Relaxed surfaces of Bi4Te3Se3 (R3m)

Miller indices refer to the conventional cell with roughly a = 4.3 Å, c = 62.0 Å. A slab's termination, or an adsorbate's site, needn't be the most stable one. Unless it was free, the lattice is the bulk crystal's, which may come from another functional.

A (0001) slab (4 Bi, 3 Se and 3 Te atoms), relaxed in r2SCAN+rVV10 with the first 4 atoms held:
10
Lattice="4.2637 0 0 -2.1318 3.6925 0 0 0 31.8617" pbc="T T F"
Bi 0 0 12.47
Te 0 2.462 14.246
Te 2.132 1.231 17.352
Bi 0 0 19.13
Se 0 0 7.242
Bi 0 2.462 8.721
Se 2.132 1.231 10.607
Se 0 2.462 20.993
Bi 2.132 1.231 22.863
Te 0 0 24.63

A (11-20) slab (24 Bi, 18 Se and 18 Te atoms), relaxed in r2SCAN+rVV10:
60
Lattice="7.3849 0 0 2.4616 20.3108 0 0 0 25.1192" pbc="T T F"
Te 7.491 11.583 6.99
Te 2.332 14.972 7.004
Te 2.642 1.648 7.051
Se 7.409 18.461 7.233
Bi 0.253 0.011 7.277
Se 2.417 8.082 7.316
Bi 5.081 9.988 7.29
Bi 4.738 16.592 7.255
Se 4.818 4.772 7.395
Bi 7.076 6.208 7.462
Bi 1.343 9.99 9.099
Bi 8.48 16.64 9.066
Se 3.725 18.444 9.052
Bi 6.354 20.285 9.094
Bi 3.454 6.325 9.184
Se 6.062 8.183 9.15
Te 3.768 11.768 9.214
Te 6.042 14.88 9.236
Te 6.334 1.716 9.259
Se 1.041 4.796 9.344
Te 7.391 11.864 11.438
Te 2.546 1.791 11.483
Se 2.438 8.227 11.548
Te 2.47 14.834 11.462
Se 7.432 18.447 11.51
Bi 0.095 0.063 11.643
Se 4.946 4.793 11.599
Bi 4.922 10.157 11.636
Bi 4.934 16.559 11.646
Bi 7.336 6.296 11.688
Bi 3.644 6.296 13.431
Bi 3.787 0.063 13.477
Se 1.254 4.793 13.52
Bi 8.614 10.157 13.483
Bi 8.627 16.559 13.473
Te 6.239 1.791 13.636
Se 6.13 8.227 13.571
Se 3.74 18.447 13.609
Te 3.699 11.864 13.681
Te 6.163 14.834 13.658
Se 4.734 4.796 15.775
Te 2.642 1.716 15.86
Bi 7.146 6.325 15.936
Te 7.461 11.768 15.905
Te 2.35 14.88 15.884
Se 2.369 8.183 15.969
Bi 5.035 9.99 16.021
Bi 2.662 20.285 16.025
Bi 4.788 16.64 16.053
Se 7.418 18.444 16.067
Se 1.125 4.772 17.724
Bi 3.384 6.208 17.657
Bi 3.946 0.011 17.842
Se 6.11 8.082 17.803
Bi 1.388 9.988 17.83
Bi 8.431 16.592 17.864
Se 3.717 18.461 17.886
Te 6.334 1.648 18.068
Te 3.799 11.583 18.13
Te 6.024 14.972 18.116

A (1 0 -1 10) slab (16 Bi, 12 Se and 12 Te atoms), relaxed in r2SCAN+rVV10 with the first 20 atoms held:
40
Lattice="4.2637 0 0 0 23.7491 0 0 0 24.5083" pbc="T T F"
Te 0 11.435 10.405
Se 2.132 23.338 10.388
Bi 2.132 13.594 10.536
Se 0 15.814 10.63
Bi 0 1.504 10.667
Bi 2.132 18.064 10.706
Se 2.132 3.737 10.753
Bi 0 5.985 10.83
Te 0 20.213 10.843
Te 2.132 8.141 10.962
Se 0 1.503 13.546
Te 2.132 13.349 13.563
Bi 0 15.508 13.694
Bi 2.132 3.418 13.825
Se 2.132 17.728 13.788
Se 0 5.65 13.911
Bi 0 19.978 13.864
Bi 2.132 7.898 13.988
Te 2.132 22.126 14.001
Te 0 10.054 14.12
Te 2.132 9.38 7.234
Bi 0 11.377 7.443
Se 0 21.434 7.441
Se 2.132 13.876 7.581
Bi 2.132 23.165 7.615
Se 0 1.869 7.722
Bi 0 15.9 7.838
Te 2.132 18.172 7.771
Te 0 6.142 7.899
Bi 2.132 3.869 7.965
Se 2.132 3.427 16.532
Te 0 15.363 16.627
Bi 2.132 17.657 16.579
Bi 0 5.478 16.687
Se 0 19.645 16.831
Se 2.132 7.477 16.927
Bi 2.132 22.172 16.976
Bi 0 10.063 17.094
Te 0 0.399 17.216
Te 2.132 12.041 17.338

A (10-17) slab (16 Bi, 12 Se and 12 Te atoms), relaxed in r2SCAN+rVV10 with the first 15 atoms held:
40
Lattice="4.2637 0 0 -2.1318 22.0626 0 0 0 28.0601" pbc="T T F"
Se 0 6.494 11.584
Bi 2.132 8.708 11.982
Te 2.132 14.163 12.342
Te 0 10.823 12.422
Bi 0 16.281 12.781
Se 2.132 18.465 13.191
Bi 0 20.681 13.588
Te 0 0.725 14.031
Se 2.132 3.884 14.029
Bi 0 5.739 14.579
Se 2.132 7.936 14.983
Bi 0 10.15 15.381
Te 0 15.605 15.741
Te 2.132 12.265 15.821
Bi 2.132 17.723 16.18
Se 2.132 0.869 7.496
Bi 0 2.544 7.927
Se 2.132 4.997 8.306
Bi 0 6.984 8.853
Te 0 12.577 8.91
Te 2.132 9.24 9.085
Bi 2.132 14.526 9.399
Se 0 16.983 9.893
Bi 2.132 18.942 10.442
Se 0 2.333 10.71
Te 0 21.211 10.722
Bi 2.132 4.196 11.114
Se 0 19.977 16.759
Bi 0 0.223 17.129
Se 0 5.347 17.259
Te 2.132 2.337 17.422
Bi 2.132 7.359 17.722
Se 0 9.302 18.233
Bi 2.132 11.85 18.767
Te 2.132 17.245 19.09
Te 0 13.776 19.288
Bi 0 19.511 19.446
Se 2.132 21.531 19.947
Bi 2.132 2.003 20.37
Te 0 3.931 20.898
